Relaxed crystal structures

SrPb2SeS2 (Immm), relaxed in r2SCAN+rVV10:
{"group": "Immm", "cell": {"a": 4.263, "b": 12.836, "c": 6.05}, "sites": [["Sr", "2a", 0, 0, 0], ["Pb", "4g", 0, 0.3276, 0], ["Se", "2c", 0.5, 0.5, 0], ["S", "4h", 0, 0.335, 0.5]]}

SrPb4SeS4 (I4/m), relaxed in r2SCAN+rVV10:
{"group": "I4/m", "cell": {"a": 9.486, "c": 6.007}, "sites": [["Sr", "2a", 0, 0, 0], ["Pb", "8h", 0.1944, 0.3966, 0], ["Se", "2b", 0, 0, 0.5], ["S", "8h", 0.299, 0.1025, 0]]}

Ca3SnSe2S2 (P4/mmm), relaxed in r2SCAN+rVV10:
{"group": "P4/mmm", "cell": {"a": 5.823, "c": 5.821}, "sites": [["Sn", "1a", 0, 0, 0], ["Ca", "1c", 0.5, 0.5, 0], ["Ca", "2e", 0, 0.5, 0.5], ["Se", "2f", 0, 0.5, 0], ["S", "1b", 0, 0, 0.5], ["S", "1d", 0.5, 0.5, 0.5]]}

Sr3PbSe2S2 (P4/mmm), relaxed in r2SCAN+rVV10:
{"group": "P4/mmm", "cell": {"a": 6.105, "c": 6.124}, "sites": [["Pb", "1a", 0, 0, 0], ["Sr", "1c", 0.5, 0.5, 0], ["Sr", "2e", 0, 0.5, 0.5], ["Se", "2f", 0, 0.5, 0], ["S", "1b", 0, 0, 0.5], ["S", "1d", 0.5, 0.5, 0.5]]}

Sr3PbSeS3 (Pm-3m), relaxed in r2SCAN+rVV10:
{"group": "Pm-3m", "cell": {"a": 6.056}, "sites": [["Pb", "1a", 0, 0, 0], ["Sr", "3c", 0, 0.5, 0.5], ["Se", "1b", 0.5, 0.5, 0.5], ["S", "3d", 0.5, 0, 0]]}

Sr3SnSe2S2 (P4mm), relaxed in r2SCAN+rVV10:
{"group": "P4mm", "cell": {"a": 6.076, "c": 6.152}, "sites": [["Sn", "1a", 0, 0, 0.025], ["Sr", "1b", 0.5, 0.5, -0.0027], ["Sr", "2c", 0.5, 0, 0.4955], ["Se", "2c", 0.5, 0, -0.0021], ["S", "1a", 0, 0, 0.449], ["S", "1b", 0.5, 0.5, 0.4982]]}

Sr2CaSnSe2S2 (Cm), relaxed in r2SCAN+rVV10:
{"group": "Cm", "cell": {"a": 8.463, "b": 8.464, "c": 6.084, "beta": 90.14}, "sites": [["Sn", "2a", 0.012, 0, 0.023], ["Ca", "2a", 0.5065, 0, -0.0005], ["Sr", "4b", 0.2581, 0.2503, 0.4984], ["Se", "4b", 0.2533, 0.2463, -0.0001], ["S", "2a", 0.0085, 0, 0.4536], ["S", "2a", 0.5078, 0, 0.5015]]}

Sr5CaSn2Se4S4 (Cm), relaxed in r2SCAN+rVV10:
{"group": "Im", "cell": {"a": 8.524, "b": 8.541, "c": 12.229, "beta": 90.27}, "sites": [["Sn", "2a", 0.0125, 0, 0.012], ["Sn", "2a", 0.0112, 0, 0.5121], ["Ca", "2a", 0.5021, 0, -0.0007], ["Sr", "2a", 0.503, 0, 0.4995], ["Sr", "4b", 0.2548, 0.2502, 0.2488], ["Sr", "4b", 0.2547, 0.2503, 0.7486], ["Se", "4b", 0.2498, 0.2372, -0.0004], ["Se", "4b", 0.2398, 0.2464, 0.4995], ["S", "2a", 0.0055, 0, 0.2264], ["S", "2a", 0.0053, 0, 0.7264], ["S", "2a", 0.5047, 0, 0.2466], ["S", "2a", 0.5047, 0, 0.7534]]}

Sr3PbSeS3 (P4/mmm), relaxed in r2SCAN+rVV10:
{"group": "P4/mmm", "cell": {"a": 6.063, "c": 6.045}, "sites": [["Pb", "1a", 0, 0, 0], ["Sr", "1c", 0.5, 0.5, 0], ["Sr", "2e", 0, 0.5, 0.5], ["S", "2f", 0, 0.5, 0], ["Se", "1b", 0, 0, 0.5], ["S", "1d", 0.5, 0.5, 0.5]]}

Sr3PbSeS3 (P4/mmm), relaxed in r2SCAN+rVV10:
{"group": "P4/mmm", "cell": {"a": 4.276, "c": 12.135}, "sites": [["Pb", "1a", 0, 0, 0], ["Se", "1c", 0.5, 0.5, 0], ["Sr", "2h", 0.5, 0.5, 0.2528], ["S", "2g", 0, 0, 0.2518], ["Sr", "1b", 0, 0, 0.5], ["S", "1d", 0.5, 0.5, 0.5]]}

Sr3PbSeS3 (P4/nmm), relaxed in r2SCAN+rVV10:
{"group": "P4/nmm", "origin": 2, "cell": {"a": 4.28, "c": 24.217}, "sites": [["Pb", "2c", 0.25, 0.25, 0.065], ["S", "2c", 0.25, 0.25, 0.1901], ["Sr", "2c", 0.25, 0.25, 0.3141], ["S", "2c", 0.25, 0.25, 0.438], ["Sr", "2c", 0.25, 0.25, 0.562], ["S", "2c", 0.25, 0.25, 0.6859], ["Sr", "2c", 0.25, 0.25, 0.81], ["Se", "2c", 0.25, 0.25, 0.9373]]}
